Relaxed structures: Fm-3m Pt(110) on Pcca BiGaO3(001)

8 cells of Pt(110) on 3 of BiGaO3(001), with [1-10] along [100]; the film is strained by −2.0% and −2.7% in the plane and +4.3% along its normal. The learned potential PET-MAD placed the film on the substrate, for up to three pairs of terminations. DFT then relaxed up to 6 Å on each side of the interface, with the rest of the substrate held and the rest of the film rigid, and the same atoms of each slab alone.

The interface (Bi24Ga24O72Pt72), relaxed in r2SCAN+rVV10:
192
Lattice="0 5.4134 0 -15.4294 0 0 0 0 46.08" pbc="T T F"
O -12.032 3.028 6.899
O -6.889 3.028 6.899
O -1.746 3.028 6.899
Bi -10.56 4.145 7.909
Bi -5.417 4.145 7.909
Bi -0.274 4.145 7.909
Ga -12.72 2.04 8.24
Ga -7.577 2.04 8.24
Ga -2.434 2.04 8.24
O -14.514 2.176 8.556
O -9.371 2.176 8.556
O -4.228 2.176 8.556
O -11.798 0.543 8.828
O -6.655 0.543 8.828
O -1.512 0.543 8.828
O -11.81 3.261 9.524
O -6.667 3.261 9.524
O -1.524 3.261 9.524
O -14.548 4.848 10.02
O -9.405 4.848 10.02
O -4.262 4.848 10.02
Bi -10.368 1.34 10.327
Bi -5.225 1.34 10.327
Bi -0.081 1.34 10.327
Ga -12.977 4.161 10.669
Ga -7.834 4.161 10.669
Ga -2.691 4.161 10.669
O -13.55 2.678 11.683
O -8.406 2.678 11.683
O -3.263 2.678 11.683
O -12.117 5.403 11.742
O -6.973 5.403 11.742
O -1.83 5.403 11.742
Ga -12.858 1.353 12.795
Ga -7.715 1.353 12.795
Ga -2.572 1.353 12.795
Bi -10.286 4.06 13.061
Bi -5.143 4.06 13.061
Bi 0 4.06 13.061
O -14.242 0.512 13.682
O -9.099 0.512 13.682
O -3.956 0.512 13.682
O -11.473 2.194 13.682
O -6.33 2.194 13.682
O -1.187 2.194 13.682
O -14.242 3.219 14.689
O -9.099 3.219 14.689
O -3.956 3.219 14.689
O -11.473 4.901 14.689
O -6.33 4.901 14.689
O -1.187 4.901 14.689
Bi -10.286 1.353 15.311
Bi -5.143 1.353 15.311
Bi 0 1.353 15.311
Ga -12.858 4.06 15.576
Ga -7.715 4.06 15.576
Ga -2.572 4.06 15.576
O -13.576 0 16.655
O -8.432 0 16.655
O -3.289 0 16.655
O -12.14 2.707 16.655
O -6.997 2.707 16.655
O -1.854 2.707 16.655
Ga -12.858 1.353 17.734
Ga -7.715 1.353 17.734
Ga -2.572 1.353 17.734
Bi -10.286 4.06 17.999
Bi -5.143 4.06 17.999
Bi 0 4.06 17.999
O -11.473 0.512 18.621
O -6.33 0.512 18.621
O -1.187 0.512 18.621
O -14.242 2.194 18.621
O -9.099 2.194 18.621
O -3.956 2.194 18.621
O -11.473 3.219 19.628
O -6.33 3.219 19.628
O -1.187 3.219 19.628
O -14.242 4.901 19.628
O -9.099 4.901 19.628
O -3.956 4.901 19.628
Bi -10.286 1.353 20.25
Bi -5.143 1.353 20.25
Bi 0 1.353 20.25
Ga -12.858 4.06 20.515
Ga -7.715 4.06 20.515
Ga -2.572 4.06 20.515
O -13.575 2.658 21.5
O -3.326 2.668 21.498
O -8.413 2.687 21.611
O -12.131 5.364 21.634
O -1.87 5.371 21.623
O -7.062 5.389 21.664
Ga -12.881 1.362 22.625
Ga -2.595 1.373 22.607
Ga -7.703 1.37 22.749
Bi -15.414 4.057 22.86
Bi -5.192 4.085 22.933
Bi -10.203 4.078 23.01
O -14.313 0.55 23.438
O -11.411 2.149 23.428
O -1.193 2.202 23.426
O -4.009 0.562 23.469
O -6.328 2.237 23.609
O -9.065 0.535 23.711
O -14.089 3.164 24.392
O -3.868 3.262 24.526
O -6.312 4.944 24.528
O -8.975 3.213 24.636
O -1.022 4.785 24.582
O -11.392 4.751 24.686
Bi -0.007 1.4 25.114
Bi -10.381 1.392 25.168
Bi -5.009 1.407 25.204
Ga -2.553 4.188 25.436
Ga -12.997 4.193 25.464
Ga -7.628 4.11 25.555
O -13.446 0.55 25.907
O -3.012 0.545 25.941
O -8.064 0.366 26.451
Pt -6.349 3.21 27.52
Pt -6.288 0.51 27.62
Pt -2.219 3.291 27.728
Pt -9.642 0.421 27.773
Pt -2.264 0.587 27.79
Pt -9.676 3.154 27.794
Pt -13.579 3.277 27.758
Pt -13.648 0.558 27.886
Pt -4.281 1.89 28.912
Pt -4.257 4.571 28.925
Pt -0.241 1.912 29.023
Pt -0.238 4.583 29.021
Pt -11.649 1.861 29.056
Pt -11.652 4.553 29.058
Pt -7.902 1.85 29.312
Pt -7.883 4.529 29.323
Pt -13.703 0.501 30.513
Pt -2.19 0.505 30.484
Pt -2.192 3.211 30.509
Pt -5.938 0.497 30.626
Pt -13.72 3.204 30.559
Pt -5.933 3.204 30.6
Pt -9.875 0.49 30.663
Pt -9.869 3.199 30.676
Pt -11.825 1.847 32.023
Pt -0.233 1.842 31.973
Pt -4.028 1.852 31.996
Pt -11.827 4.551 32.024
Pt -4.026 4.553 32.008
Pt -0.225 4.554 31.983
Pt -7.901 1.846 32.084
Pt -7.902 4.553 32.091
Pt -13.709 0.495 33.48
Pt -9.852 0.495 33.48
Pt -5.995 0.495 33.48
Pt -2.137 0.495 33.48
Pt -13.709 3.202 33.48
Pt -9.852 3.202 33.48
Pt -5.995 3.202 33.48
Pt -2.137 3.202 33.48
Pt -11.781 1.848 34.915
Pt -7.924 1.848 34.915
Pt -4.067 1.848 34.915
Pt -0.209 1.848 34.915
Pt -11.781 4.555 34.915
Pt -7.924 4.555 34.915
Pt -4.067 4.555 34.915
Pt -0.209 4.555 34.915
Pt -13.71 0.494 36.374
Pt -9.853 0.494 36.374
Pt -5.995 0.494 36.374
Pt -2.138 0.494 36.374
Pt -13.71 3.201 36.374
Pt -9.853 3.201 36.374
Pt -5.995 3.201 36.374
Pt -2.138 3.201 36.374
Pt -11.779 1.845 37.885
Pt -7.921 1.845 37.885
Pt -4.064 1.845 37.885
Pt -0.207 1.845 37.885
Pt -11.779 4.551 37.885
Pt -7.921 4.551 37.885
Pt -4.064 4.551 37.885
Pt -0.207 4.551 37.885
Pt -13.707 0.49 39.167
Pt -9.849 0.49 39.167
Pt -5.992 0.49 39.167
Pt -2.135 0.49 39.167
Pt -13.707 3.197 39.167
Pt -9.849 3.197 39.167
Pt -5.992 3.197 39.167
Pt -2.135 3.197 39.167

The strained slab of Fm-3m Pt(110) alone (Pt72), relaxed in r2SCAN+rVV10:
72
Lattice="0 5.4134 0 -15.4294 0 0 0 0 25.6" pbc="T T F"
Pt -13.721 0.5 7.144
Pt -9.864 0.5 7.144
Pt -6.007 0.5 7.144
Pt -2.149 0.5 7.144
Pt -13.721 3.207 7.144
Pt -9.864 3.207 7.144
Pt -6.007 3.207 7.144
Pt -2.149 3.207 7.144
Pt -11.793 1.854 8.423
Pt -7.936 1.854 8.423
Pt -4.078 1.854 8.423
Pt -0.221 1.854 8.423
Pt -11.793 4.561 8.423
Pt -7.936 4.561 8.423
Pt -4.078 4.561 8.423
Pt -0.221 4.561 8.423
Pt -13.722 0.502 9.937
Pt -9.865 0.502 9.937
Pt -6.007 0.502 9.937
Pt -2.15 0.502 9.937
Pt -13.722 3.208 9.937
Pt -9.865 3.208 9.937
Pt -6.007 3.208 9.937
Pt -2.15 3.208 9.937
Pt -11.794 1.856 11.354
Pt -7.936 1.856 11.354
Pt -4.079 1.856 11.354
Pt -0.222 1.856 11.354
Pt -11.794 4.562 11.354
Pt -7.936 4.562 11.354
Pt -4.079 4.562 11.354
Pt -0.222 4.562 11.354
Pt -13.723 0.503 12.804
Pt -9.865 0.503 12.804
Pt -6.008 0.503 12.804
Pt -2.151 0.503 12.804
Pt -13.723 3.21 12.804
Pt -9.865 3.21 12.804
Pt -6.008 3.21 12.804
Pt -2.151 3.21 12.804
Pt -11.795 1.856 14.239
Pt -7.937 1.856 14.239
Pt -4.08 1.856 14.239
Pt -0.223 1.856 14.239
Pt -11.795 4.562 14.239
Pt -7.937 4.562 14.239
Pt -4.08 4.562 14.239
Pt -0.223 4.562 14.239
Pt -13.724 0.502 15.698
Pt -9.866 0.502 15.698
Pt -6.009 0.502 15.698
Pt -2.151 0.502 15.698
Pt -13.724 3.208 15.698
Pt -9.866 3.208 15.698
Pt -6.009 3.208 15.698
Pt -2.151 3.208 15.698
Pt -11.792 1.852 17.209
Pt -7.935 1.852 17.209
Pt -4.077 1.852 17.209
Pt -0.22 1.852 17.209
Pt -11.792 4.559 17.209
Pt -7.935 4.559 17.209
Pt -4.077 4.559 17.209
Pt -0.22 4.559 17.209
Pt -13.72 0.498 18.491
Pt -9.863 0.498 18.491
Pt -6.005 0.498 18.491
Pt -2.148 0.498 18.491
Pt -13.72 3.204 18.491
Pt -9.863 3.204 18.491
Pt -6.005 3.204 18.491
Pt -2.148 3.204 18.491
